Relaxed structures: P-3m1 Zr5Te6(10-10) on P63/mmc YSF(0001)

1 cell of Zr5Te6(10-10) on 6 of YSF(0001), with [0001] along [10-10]; the film is strained by +2.6% and −2.1% in the plane and +0.2% along its normal. The learned potential PET-MAD placed the film on the substrate, for up to three pairs of terminations. DFT then relaxed up to 6 Å on each side of the interface, with the rest of the substrate held and the rest of the film rigid, and the same atoms of each slab alone.

The interface (36 F, 36 S, 36 Te, 36 Y and 30 Zr atoms), relaxed in r2SCAN+rVV10:
174
Lattice="-6.04 3.4872 0 -6.04 -10.4615 0 0 0 60.48" pbc="T T F"
F -6.283 -10.318 7.422
F -10.277 -7.993 7.351
F -4.27 -6.831 7.422
F -8.263 -4.506 7.351
F -2.257 -3.344 7.422
F -6.25 -1.019 7.351
Y -10.305 -5.683 7.725
Y -8.291 -2.196 7.725
Y -6.278 1.291 7.725
S -10.078 -5.805 10.235
S -8.064 -2.318 10.235
S -6.051 1.169 10.235
S -6.013 -5.83 10.294
S -4 -2.343 10.294
S -1.987 1.145 10.294
Y -7.998 -7.01 11.668
Y -5.984 -3.523 11.668
Y -3.971 -0.036 11.668
Y -4.08 -6.944 11.751
Y -2.066 -3.457 11.751
Y -0.053 0.03 11.751
S -6.04 -8.137 13.153
S -8.053 -4.65 13.153
S -4.027 -4.65 13.153
S -6.04 -1.162 13.153
S -2.013 -1.162 13.153
S -4.027 2.325 13.153
Y -6.04 -8.137 15.888
F -8.053 -6.974 15.888
F -4.027 -6.974 15.888
F -10.067 -5.812 15.888
F -6.04 -5.812 15.888
Y -8.053 -4.65 15.888
Y -4.027 -4.65 15.888
F -6.04 -3.487 15.888
F -2.013 -3.487 15.888
F -8.053 -2.325 15.888
F -4.027 -2.325 15.888
Y -6.04 -1.162 15.888
Y -2.013 -1.162 15.888
F -4.027 0 15.888
F 0 0 15.888
F -6.04 1.162 15.888
F -2.013 1.162 15.888
Y -4.027 2.325 15.888
S -6.04 -8.137 18.623
S -8.053 -4.65 18.623
S -4.027 -4.65 18.623
S -6.04 -1.162 18.623
S -2.013 -1.162 18.623
S -4.027 2.325 18.623
Y -8.053 -6.974 20.065
Y -4.027 -6.974 20.065
Y -6.04 -3.487 20.065
Y -2.013 -3.487 20.065
Y -4.027 0 20.065
Y 0 0 20.065
S -10.067 -5.812 21.508
S -6.04 -5.812 21.508
S -8.053 -2.325 21.508
S -4.027 -2.325 21.508
S -6.04 1.162 21.508
S -2.013 1.162 21.508
F -6.04 -8.137 24.242
F -8.053 -6.974 24.242
F -4.027 -6.974 24.242
Y -10.067 -5.812 24.242
Y -6.04 -5.812 24.242
F -8.053 -4.65 24.242
F -4.027 -4.65 24.242
F -6.04 -3.487 24.242
F -2.013 -3.487 24.242
Y -8.053 -2.325 24.242
Y -4.027 -2.325 24.242
F -6.04 -1.162 24.242
F -2.013 -1.162 24.242
F -4.027 0 24.242
F 0 0 24.242
Y -6.04 1.162 24.242
Y -2.013 1.162 24.242
F -4.027 2.325 24.242
S -5.972 -5.855 26.963
S -10.162 -5.78 27.019
S -3.964 -2.368 26.965
S -8.144 -2.279 27.021
S -1.958 1.123 26.966
S -6.137 1.222 27.022
Y -8.076 -6.959 28.304
Y -6.079 -3.477 28.299
Y -4.069 0.013 28.292
Y -10.072 -3.514 28.544
Y -8.05 -0.003 28.538
Y -0.03 0.014 28.564
S -10.018 -8.162 29.813
S -7.978 -4.709 29.829
S -5.954 -1.203 29.846
S -6.186 -8.063 30.031
S -4.175 -4.594 29.98
S -2.187 -1.067 30.024
Y -4.242 -2.346 31.736
Y -6.294 -5.779 31.818
Y -2.496 1.296 31.866
F -7.932 -7.134 32.464
F -7.411 -4.252 32.796
F -4.881 -4.197 32.812
F -6.091 -2.08 32.79
F -3.259 -0.681 32.841
F -4.452 1.388 32.769
Te -7.912 0.104 33.53
Te -6.25 -10.079 33.646
Te -4.212 -6.974 33.737
Zr -7.52 -2.713 34.264
Zr -5.404 1.392 34.681
Zr -4.364 -4.198 35.045
Zr -9.832 -6.076 35.111
Zr -2.562 -1.004 35.056
Te -8.852 -8.643 35.786
Te -7.069 -5.184 35.813
Te -5.241 -1.533 35.854
Te -8.735 -1.774 37.017
Te -5.402 -8.453 37.08
Te -6.903 1.557 37.137
Zr -10.422 -7.494 38.004
Zr -5.309 -5.655 38.1
Zr -3.574 -2.575 38.114
Zr -8.781 -4.636 38.163
Zr -1.779 0.546 38.169
Te -6.286 -3.238 39.211
Te -4.382 0.136 39.204
Te -7.814 -7.092 39.329
Te -7.864 -0.079 40.328
Te -6.096 -10.365 40.439
Te -4.107 -6.937 40.446
Zr -4.467 -4.139 41.18
Zr -2.679 -0.988 41.165
Zr -9.53 -6.102 41.528
Zr -7.681 -2.708 41.864
Zr -5.497 1.075 41.862
Te -8.811 -8.776 42.621
Te -6.853 -5.397 42.619
Te -5.054 -1.707 42.706
Te -5.113 -8.635 43.772
Te -3.319 -4.941 43.864
Te -1.362 -1.564 43.857
Zr -8.529 -4.142 44.618
Zr -4.676 2.539 44.615
Zr -6.676 -0.746 44.944
Zr -7.497 -9.354 45.315
Zr -5.704 -6.204 45.301
Te -6.068 -3.401 46.033
Te -4.079 0.033 46.044
Te -8.35 -6.773 46.153
Te -2.353 -3.253 47.152
Te -11.832 -6.992 47.278
Te -9.922 -3.619 47.266
Zr -6.572 -7.797 48.287
Zr -4.782 -4.634 48.349
Zr -2.355 -0.469 48.348
Zr -7.466 -2.225 48.47
Zr -5.803 0.653 48.476
Te -9.294 -8.398 49.271
Te -7.427 -5.134 49.259
Te -4.756 -1.865 49.482
Te -5.025 -8.676 50.77
Te -3.15 -4.988 50.798
Te -1.244 -1.695 50.806
Zr -7.759 -9.345 51.404
Zr -5.83 -5.979 51.393
Zr -6.415 -0.91 51.459
Zr -8.421 -4.162 51.662
Zr -4.602 2.472 51.664
Te -8.185 -6.857 52.974
Te -6.086 -3.434 53.027
Te -4.067 0.077 53.023

The strained slab of P-3m1 Zr5Te6(10-10) alone (36 Te and 30 Zr atoms), relaxed in r2SCAN+rVV10:
66
Lattice="-6.04 3.4872 0 -6.04 -10.4615 0 0 0 33.6" pbc="T T F"
Te -4.147 -6.871 7.089
Te -7.928 -0.058 7.149
Te -0.136 0.075 7.086
Zr -7.849 -2.801 8.447
Zr -5.512 1.246 8.444
Zr -9.807 -5.947 8.623
Zr -4.322 -4.272 8.664
Zr -2.479 -1.073 8.659
Te -8.879 -8.67 9.235
Te -6.985 -5.388 9.241
Te -5.224 -1.619 9.283
Te -5.439 -8.473 10.601
Te -8.814 -1.729 10.814
Te -6.927 1.552 10.806
Zr -10.421 -7.5 11.536
Zr -8.769 -4.642 11.542
Zr -5.414 -5.689 11.708
Zr -3.63 -2.529 11.73
Zr -1.816 0.578 11.71
Te -6.315 -3.232 12.774
Te -4.411 0.142 12.767
Te -7.843 -7.086 12.892
Te -7.893 -0.073 13.891
Te -6.125 -10.359 14.001
Te -4.136 -6.931 14.009
Zr -4.496 -4.133 14.743
Zr -2.708 -0.982 14.727
Zr -9.559 -6.096 15.091
Zr -7.71 -2.703 15.427
Zr -5.526 1.081 15.425
Te -8.84 -8.771 16.184
Te -6.882 -5.391 16.182
Te -5.083 -1.702 16.269
Te -5.142 -8.629 17.335
Te -3.348 -4.935 17.427
Te -1.391 -1.558 17.42
Zr -8.558 -4.136 18.181
Zr -4.705 2.545 18.178
Zr -6.705 -0.74 18.507
Zr -7.526 -9.348 18.878
Zr -5.733 -6.198 18.863
Te -6.097 -3.396 19.596
Te -4.108 0.039 19.607
Te -8.379 -6.767 19.716
Te -2.382 -3.247 20.715
Te -11.861 -6.987 20.841
Te -9.951 -3.613 20.829
Zr -6.601 -7.792 21.85
Zr -4.811 -4.628 21.912
Zr -2.384 -0.464 21.911
Zr -7.495 -2.219 22.033
Zr -5.832 0.659 22.039
Te -9.323 -8.392 22.834
Te -7.456 -5.129 22.822
Te -4.785 -1.859 23.045
Te -5.054 -8.67 24.332
Te -3.179 -4.982 24.361
Te -1.273 -1.689 24.369
Zr -7.788 -9.339 24.967
Zr -5.859 -5.973 24.956
Zr -6.444 -0.904 25.021
Zr -8.45 -4.156 25.225
Zr -4.631 2.478 25.227
Te -8.214 -6.851 26.537
Te -6.115 -3.429 26.59
Te -4.096 0.083 26.586

The interface (36 F, 36 S, 36 Te, 36 Y and 30 Zr atoms), relaxed in r2SCAN+rVV10:
174
Lattice="-6.04 3.4872 0 -6.04 -10.4615 0 0 0 60.48" pbc="T T F"
F -10.277 -7.993 7.512
F -8.263 -4.506 7.512
F -6.25 -1.019 7.512
F -6.283 -10.318 7.584
F -4.27 -6.831 7.584
F -2.257 -3.344 7.584
Y -10.305 -5.683 7.887
Y -8.291 -2.196 7.887
Y -6.278 1.291 7.887
S -10.078 -5.805 10.396
S -8.064 -2.318 10.396
S -6.051 1.169 10.396
S -6.013 -5.83 10.455
S -4 -2.343 10.455
S -1.987 1.145 10.455
Y -7.998 -7.01 11.829
Y -5.984 -3.523 11.829
Y -3.971 -0.036 11.829
Y -4.08 -6.944 11.912
Y -2.066 -3.457 11.912
Y -0.053 0.03 11.912
S -6.04 -8.137 13.315
S -8.053 -4.65 13.315
S -4.027 -4.65 13.315
S -6.04 -1.162 13.315
S -2.013 -1.162 13.315
S -4.027 2.325 13.315
Y -6.04 -8.137 16.049
F -8.053 -6.974 16.049
F -4.027 -6.974 16.049
F -10.067 -5.812 16.049
F -6.04 -5.812 16.049
Y -8.053 -4.65 16.049
Y -4.027 -4.65 16.049
F -6.04 -3.487 16.049
F -2.013 -3.487 16.049
F -8.053 -2.325 16.049
F -4.027 -2.325 16.049
Y -6.04 -1.162 16.049
Y -2.013 -1.162 16.049
F -4.027 0 16.049
F 0 0 16.049
F -6.04 1.162 16.049
F -2.013 1.162 16.049
Y -4.027 2.325 16.049
S -6.04 -8.137 18.784
S -8.053 -4.65 18.784
S -4.027 -4.65 18.784
S -6.04 -1.162 18.784
S -2.013 -1.162 18.784
S -4.027 2.325 18.784
Y -8.053 -6.974 20.226
Y -4.027 -6.974 20.226
Y -6.04 -3.487 20.226
Y -2.013 -3.487 20.226
Y -4.027 0 20.226
Y 0 0 20.226
S -10.067 -5.812 21.669
S -6.04 -5.812 21.669
S -8.053 -2.325 21.669
S -4.027 -2.325 21.669
S -6.04 1.162 21.669
S -2.013 1.162 21.669
F -6.04 -8.137 24.403
F -8.053 -6.974 24.403
F -4.027 -6.974 24.403
Y -10.067 -5.812 24.403
Y -6.04 -5.812 24.403
F -8.053 -4.65 24.403
F -4.027 -4.65 24.403
F -6.04 -3.487 24.403
F -2.013 -3.487 24.403
Y -8.053 -2.325 24.403
Y -4.027 -2.325 24.403
F -6.04 -1.162 24.403
F -2.013 -1.162 24.403
F -4.027 0 24.403
F 0 0 24.403
Y -6.04 1.162 24.403
Y -2.013 1.162 24.403
F -4.027 2.325 24.403
S -5.933 -5.873 27.104
S -3.941 -2.38 27.125
S -1.913 1.092 27.104
S -10.138 -5.775 27.168
S -8.104 -2.281 27.188
S -6.106 1.176 27.188
Y -8.057 -6.978 28.41
Y -6.038 -3.517 28.469
Y -4.004 0.003 28.472
Y -10.012 -3.502 28.707
Y -2.022 -3.486 28.739
Y -6.005 3.439 28.707
S -9.913 -8.202 29.993
S -7.925 -4.761 29.993
S -5.943 -1.226 29.979
S -6.157 -8.074 30.07
S -4.172 -4.625 30.128
S -2.107 -1.056 30.127
Y -8.11 -9.043 32.047
Y -6.293 -5.926 32.043
Y -4.502 -2.089 32.134
F -8.403 -6.784 32.481
F -6.225 -3.732 32.616
F -3.92 0.237 32.619
F -6.431 -7.933 32.906
F -3.882 -4.008 32.931
F -2.531 -1.676 32.921
Te -5.522 3.157 33.341
Te -9.538 -3.818 33.354
Te -6.935 -0.672 33.54
Zr -8.98 -6.488 34.732
Zr -7.125 -3.39 34.675
Zr -4.665 0.862 34.667
Zr -3.481 -4.71 34.866
Zr -1.713 -1.64 34.855
Te -6.122 -5.926 35.545
Te -8.013 -9.217 35.55
Te -4.455 -2.102 35.747
Te -10.613 -5.525 36.83
Te -8.102 -2.245 37.095
Te -6.16 1.131 37.087
Zr -9.66 -8.112 37.616
Zr -7.896 -5.051 37.617
Zr -2.793 -3.066 37.985
Zr -4.645 -6.406 38.286
Zr -0.826 0.212 38.292
Te -5.491 -3.769 39.084
Te -3.542 -0.384 39.082
Te -7.287 -7.443 39.169
Te -7.217 -0.497 40.236
Te -10.955 -7.557 40.327
Te -9.008 -4.174 40.32
Zr -3.798 -4.992 41.079
Zr -1.618 -1.208 41.082
Zr -5.643 -8.367 41.407
Zr -6.648 -2.921 41.778
Zr -4.816 0.207 41.764
Te -8.247 -9.168 42.496
Te -6.267 -5.728 42.507
Te -3.985 -2.369 42.617
Te -9.976 -5.877 43.616
Te -8.475 -2.006 43.741
Te -6.508 1.335 43.729
Zr -6.555 -9.733 44.811
Zr -4.933 -6.927 44.818
Zr -7.564 -4.466 44.805
Zr -5.742 -1.354 44.806
Zr -3.921 1.75 44.81
Te -4.976 -4.044 45.887
Te -3.006 -0.708 45.88
Te -7.55 -7.294 46.005
Te -7.491 -0.344 47.005
Te -11.243 -7.443 47.114
Te -9.269 -4.006 47.122
Zr -6.71 -2.933 47.871
Zr -4.85 0.26 47.853
Zr -5.777 -8.32 48.119
Zr -3.713 -4.845 48.541
Zr -1.699 -1.367 48.539
Te -8.43 -9.031 49.107
Te -6.475 -5.661 49.113
Te -4.425 -2.114 49.39
Te -10.17 -5.766 50.522
Te -7.976 -2.299 50.689
Te -6.04 1.056 50.689
Zr -4.735 -6.463 51.214
Zr -0.809 0.335 51.201
Zr -2.782 -3.062 51.355
Zr -9.454 -8.381 51.651
Zr -7.552 -5.087 51.654
Te -6.96 -7.627 52.921
Te -5.068 -4.147 52.892
Te -2.985 -0.538 52.884

The strained slab of P-3m1 Zr5Te6(10-10) alone (36 Te and 30 Zr atoms), relaxed in r2SCAN+rVV10:
66
Lattice="-6.04 3.4872 0 -6.04 -10.4615 0 0 0 33.6" pbc="T T F"
Te -9.272 -3.934 7.026
Te -5.283 2.977 7.026
Te -6.999 -0.638 7.133
Zr -3.4 -4.785 8.548
Zr -6.997 -3.411 8.497
Zr -1.61 -1.681 8.547
Zr -4.597 0.747 8.501
Zr -8.882 -6.528 8.594
Te -7.915 -9.278 9.217
Te -6.015 -5.988 9.214
Te -4.358 -2.164 9.268
Te -10.587 -5.541 10.541
Te -8.085 -2.25 10.8
Te -6.149 1.115 10.802
Zr -9.594 -8.134 11.305
Zr -7.844 -5.105 11.301
Zr -2.802 -3.065 11.649
Zr -4.626 -6.425 11.975
Zr -0.802 0.202 11.982
Te -5.468 -3.785 12.768
Te -3.52 -0.399 12.767
Te -7.264 -7.459 12.854
Te -7.194 -0.512 13.92
Te -10.932 -7.573 14.012
Te -8.985 -4.19 14.005
Zr -3.776 -5.008 14.763
Zr -1.595 -1.224 14.766
Zr -5.62 -8.383 15.092
Zr -4.793 0.191 15.448
Zr -6.625 -2.936 15.463
Te -8.224 -9.184 16.181
Te -6.244 -5.744 16.192
Te -3.963 -2.385 16.301
Te -9.953 -5.893 17.3
Te -8.452 -2.022 17.426
Te -6.485 1.319 17.414
Zr -6.532 -9.749 18.495
Zr -4.91 -6.943 18.502
Zr -7.542 -4.482 18.489
Zr -5.719 -1.37 18.491
Zr -3.898 1.735 18.494
Te -4.953 -4.06 19.571
Te -2.983 -0.724 19.565
Te -7.527 -7.31 19.689
Te -7.468 -0.36 20.689
Te -11.22 -7.459 20.799
Te -9.246 -4.022 20.807
Zr -4.827 0.244 21.538
Zr -6.687 -2.949 21.555
Zr -5.754 -8.336 21.804
Zr -3.69 -4.861 22.226
Zr -1.676 -1.383 22.224
Te -8.407 -9.047 22.792
Te -6.452 -5.677 22.797
Te -4.402 -2.13 23.074
Te -10.147 -5.782 24.207
Te -7.953 -2.315 24.373
Te -6.017 1.04 24.373
Zr -4.712 -6.479 24.899
Zr -0.786 0.319 24.885
Zr -2.759 -3.078 25.04
Zr -9.431 -8.396 25.335
Zr -7.529 -5.103 25.338
Te -6.937 -7.643 26.606
Te -5.045 -4.163 26.576
Te -2.962 -0.554 26.569

The interface (36 F, 36 S, 36 Te, 36 Y and 30 Zr atoms), relaxed in r2SCAN+rVV10:
174
Lattice="-6.04 3.4872 0 -6.04 -10.4615 0 0 0 60.48" pbc="T T F"
F -10.277 -7.993 7.418
F -8.263 -4.506 7.418
F -6.25 -1.019 7.418
F -6.283 -10.318 7.49
F -4.27 -6.831 7.49
F -2.257 -3.344 7.49
Y -10.305 -5.683 7.793
Y -8.291 -2.196 7.793
Y -6.278 1.291 7.793
S -10.078 -5.805 10.303
S -8.064 -2.318 10.303
S -6.051 1.169 10.303
S -6.013 -5.83 10.362
S -4 -2.343 10.362
S -1.987 1.145 10.362
Y -7.998 -7.01 11.736
Y -5.984 -3.523 11.736
Y -3.971 -0.036 11.736
Y -4.08 -6.944 11.819
Y -2.066 -3.457 11.819
Y -0.053 0.03 11.819
S -6.04 -8.137 13.221
S -8.053 -4.65 13.221
S -4.027 -4.65 13.221
S -6.04 -1.162 13.221
S -2.013 -1.162 13.221
S -4.027 2.325 13.221
Y -6.04 -8.137 15.956
F -8.053 -6.974 15.956
F -4.027 -6.974 15.956
F -10.067 -5.812 15.956
F -6.04 -5.812 15.956
Y -8.053 -4.65 15.956
Y -4.027 -4.65 15.956
F -6.04 -3.487 15.956
F -2.013 -3.487 15.956
F -8.053 -2.325 15.956
F -4.027 -2.325 15.956
Y -6.04 -1.162 15.956
Y -2.013 -1.162 15.956
F -4.027 0 15.956
F 0 0 15.956
F -6.04 1.162 15.956
F -2.013 1.162 15.956
Y -4.027 2.325 15.956
S -6.04 -8.137 18.69
S -8.053 -4.65 18.69
S -4.027 -4.65 18.69
S -6.04 -1.162 18.69
S -2.013 -1.162 18.69
S -4.027 2.325 18.69
Y -8.053 -6.974 20.133
Y -4.027 -6.974 20.133
Y -6.04 -3.487 20.133
Y -2.013 -3.487 20.133
Y -4.027 0 20.133
Y 0 0 20.133
S -10.067 -5.812 21.575
S -6.04 -5.812 21.575
S -8.053 -2.325 21.575
S -4.027 -2.325 21.575
S -6.04 1.162 21.575
S -2.013 1.162 21.575
F -6.04 -8.137 24.31
F -8.053 -6.974 24.31
F -4.027 -6.974 24.31
Y -10.067 -5.812 24.31
Y -6.04 -5.812 24.31
F -8.053 -4.65 24.31
F -4.027 -4.65 24.31
F -6.04 -3.487 24.31
F -2.013 -3.487 24.31
Y -8.053 -2.325 24.31
Y -4.027 -2.325 24.31
F -6.04 -1.162 24.31
F -2.013 -1.162 24.31
F -4.027 0 24.31
F 0 0 24.31
Y -6.04 1.162 24.31
Y -2.013 1.162 24.31
F -4.027 2.325 24.31
S -6.082 -5.808 27.029
S -4.08 -2.327 27.019
S -2.054 1.181 27.02
S -10.086 -5.798 27.073
S -8.092 -2.341 27.073
S -6.053 1.152 27.059
Y -6.033 -3.515 28.45
Y -4.006 -0.032 28.437
Y -8.042 -6.996 28.452
Y -2.105 -3.459 28.516
Y -0.086 0.036 28.515
Y -4.128 -6.935 28.56
S -6.124 -8.124 29.941
S -4.098 -4.61 29.942
S -2.052 -1.158 29.868
S -8.082 -4.653 29.984
S -6.075 -1.171 29.961
S -4.054 2.327 29.963
F -3.647 -0.265 32.224
Y -5.406 -1.485 32.399
Y -3.471 1.868 32.4
Y -7.922 -4.772 32.534
F -7.634 -7.074 32.654
F -5.785 -3.87 32.654
F -9.8 -6.331 32.983
F -7.507 -2.362 32.985
F -5.576 0.848 33.025
Te -4.441 -6.78 33.394
Te -2.813 -3.007 33.564
Te -0.856 0.383 33.563
Zr -6.931 -7.306 34.674
Zr -5.231 -4.362 34.674
Zr -10.59 -5.855 35
Zr -8.315 -1.918 35.004
Zr -6.42 1.333 34.989
Te -5.567 -1.432 35.791
Te -3.599 1.982 35.787
Te -7.86 -4.807 35.855
Te -2.027 -1.2 37.017
Te -6.005 -8.184 37.244
Te -4.008 -4.718 37.244
Zr -7.348 -0.415 37.848
Zr -5.371 3.016 37.846
Zr -9.417 -3.899 38.289
Zr -4.265 -2.015 38.606
Zr -2.451 1.155 38.59
Te -8.85 -6.522 39.291
Te -6.86 -3.087 39.302
Te -5.092 0.568 39.411
Te -5.135 -6.374 40.41
Te -2.533 -3.139 40.536
Te -0.623 0.235 40.524
Zr -7.597 -7.778 41.605
Zr -10.185 -5.34 41.606
Zr -5.119 -3.58 41.6
Zr -8.566 -2.532 41.613
Zr -3.336 -0.446 41.601
Te -6.048 -1.128 42.682
Te -4.144 2.246 42.675
Te -7.575 -4.982 42.8
Te -1.586 -1.456 43.799
Te -5.858 -8.255 43.909
Te -3.868 -4.827 43.917
Zr -2.441 1.122 44.636
Zr -4.229 -2.029 44.651
Zr -9.292 -3.992 44.999
Zr -11.299 -7.277 45.333
Zr -7.442 -0.598 45.335
Te -8.572 -6.666 46.092
Te -6.614 -3.287 46.09
Te -4.816 0.403 46.177
Te -4.875 -6.525 47.243
Te -3.08 -2.831 47.335
Te -1.124 0.546 47.328
Zr -10.496 -5.826 48.137
Zr -8.288 -2.002 48.144
Zr -6.457 1.365 48.375
Zr -7.237 -7.25 48.768
Zr -5.431 -4.119 48.762
Te -5.703 -1.278 49.309
Te -3.795 2.034 49.315
Te -8.162 -4.626 49.548
Te -1.951 -1.235 50.778
Te -5.556 -8.321 50.9
Te -3.657 -5.034 50.9
Zr -6.488 -5.593 51.542
Zr -8.292 -8.864 51.61
Zr -4.56 -2.395 51.605
Zr -7.086 -0.375 51.561
Zr -5.268 2.779 51.569
Te -4.669 0.333 53.038
Te -8.866 -6.579 53.1
Te -6.824 -3.035 53.096

The strained slab of P-3m1 Zr5Te6(10-10) alone (36 Te and 30 Zr atoms), relaxed in r2SCAN+rVV10:
66
Lattice="-6.04 3.4872 0 -6.04 -10.4615 0 0 0 33.6" pbc="T T F"
Te -4.551 -6.717 6.948
Te -6.549 -10.132 7.006
Te -2.593 -3.278 7.005
Zr -7 -7.565 8.248
Zr -5.04 -4.172 8.247
Zr -6.362 1.299 8.627
Zr -10.448 -5.741 8.703
Zr -8.343 -2.097 8.704
Te -7.706 -4.894 9.31
Te -5.542 -1.425 9.279
Te -3.593 1.957 9.273
Te -2.02 -1.205 10.522
Te -6.022 -8.15 10.813
Te -4.045 -4.722 10.813
Zr -5.362 2.998 11.348
Zr -7.328 -0.414 11.351
Zr -9.36 -3.934 11.699
Zr -4.258 -2.027 12.111
Zr -2.438 1.154 12.094
Te -8.834 -6.532 12.796
Te -6.844 -3.098 12.806
Te -5.076 0.558 12.916
Te -5.119 -6.384 13.915
Te -2.517 -3.149 14.041
Te -0.607 0.225 14.028
Zr -7.581 -7.788 15.109
Zr -10.169 -5.35 15.11
Zr -5.103 -3.59 15.104
Zr -8.55 -2.542 15.117
Zr -3.32 -0.456 15.105
Te -6.032 -1.138 16.186
Te -4.128 2.236 16.18
Te -7.559 -4.992 16.304
Te -1.57 -1.466 17.304
Te -5.842 -8.265 17.414
Te -3.852 -4.837 17.422
Zr -2.425 1.112 18.14
Zr -4.213 -2.039 18.155
Zr -9.276 -4.002 18.503
Zr -11.283 -7.287 18.838
Zr -7.426 -0.608 18.84
Te -8.556 -6.676 19.596
Te -6.598 -3.297 19.595
Te -4.8 0.393 19.681
Te -4.859 -6.535 20.748
Te -3.064 -2.841 20.839
Te -1.108 0.536 20.832
Zr -10.48 -5.836 21.641
Zr -8.272 -2.012 21.648
Zr -6.441 1.355 21.879
Zr -7.221 -7.26 22.272
Zr -5.415 -4.129 22.267
Te -5.687 -1.288 22.814
Te -3.779 2.024 22.819
Te -8.146 -4.636 23.052
Te -1.935 -1.245 24.282
Te -5.54 -8.331 24.405
Te -3.641 -5.044 24.405
Zr -6.472 -5.603 25.047
Zr -8.276 -8.874 25.114
Zr -4.544 -2.405 25.109
Zr -7.07 -0.385 25.065
Zr -5.252 2.769 25.073
Te -4.653 0.322 26.542
Te -8.85 -6.589 26.605
Te -6.808 -3.045 26.6
